Relaxed surfaces of Co2FeGe (Fm-3m)

Miller indices refer to the conventional cell with roughly a = 5.7 Å. A slab's termination, or an adsorbate's site, needn't be the most stable one. Unless it was free, the lattice is the bulk crystal's, which may come from another functional.

A (110) slab with O added as an adsorbate (Co16Fe8Ge8O, net moment 43.7 μB), relaxed in RPBE with the first 16 atoms held:
33
Lattice="4.0968 5.7937 0 -4.0968 5.7937 0 0 0 20.2852" pbc="T T F"
Ge 0 2.897 5.673
Ge 0 8.691 5.673
Fe 0 0 5.852
Fe 0 5.794 5.852
Co -2.048 4.303 5.953
Co 2.048 4.303 5.953
Co -2.048 7.284 5.953
Co 2.048 7.284 5.953
Co 0 1.465 7.859
Fe -2.048 2.897 7.896
Fe 2.048 2.897 7.896
Co 0 4.329 7.859
Ge -2.048 5.794 7.869
Ge 2.048 5.794 7.869
Co 0 7.259 7.859
Co 0 10.122 7.859
Fe -0.003 0.007 9.887
Ge -0.005 2.897 9.863
Co -2.047 4.357 9.948
Co 2.035 4.354 9.939
Fe -0.003 5.786 9.887
Co -2.062 7.234 9.939
Co 2.05 7.23 9.948
Ge 0.014 8.691 9.926
Co -0.018 7.175 11.831
Co -0.018 10.206 11.831
Co -0.014 1.462 11.87
Co -0.014 4.332 11.87
Fe -1.985 8.691 11.978
Ge -2.083 5.835 12.084
Ge 2.014 5.752 12.084
Fe 1.968 8.691 12.052
O -0.502 2.897 13.054

A (110) slab with O added as an adsorbate (Co16Fe8Ge8O, net moment 43.3 μB), relaxed in RPBE with the first 16 atoms held:
33
Lattice="4.0968 5.7937 0 -4.0968 5.7937 0 0 0 20.2852" pbc="T T F"
Ge 0 2.897 5.673
Ge 0 8.691 5.673
Fe 0 0 5.852
Fe 0 5.794 5.852
Co -2.048 4.303 5.953
Co 2.048 4.303 5.953
Co -2.048 7.284 5.953
Co 2.048 7.284 5.953
Co 0 1.465 7.859
Fe -2.048 2.897 7.896
Fe 2.048 2.897 7.896
Co 0 4.329 7.859
Ge -2.048 5.794 7.869
Ge 2.048 5.794 7.869
Co 0 7.259 7.859
Co 0 10.122 7.859
Ge 0 2.897 9.881
Co -2.025 4.344 9.95
Co 2.025 4.344 9.95
Fe 0 5.826 9.887
Co -2.072 7.243 9.95
Co 2.072 7.243 9.95
Ge 0 8.691 9.904
Fe 0 11.555 9.887
Co 0 7.27 11.833
Co 0 10.111 11.833
Co 0 1.27 11.874
Co 0 4.523 11.874
Fe -1.98 2.897 12.064
Fe 1.98 2.897 12.064
Ge -2.048 5.794 12.077
Ge 2.048 5.794 12.077
O 0 2.897 12.895
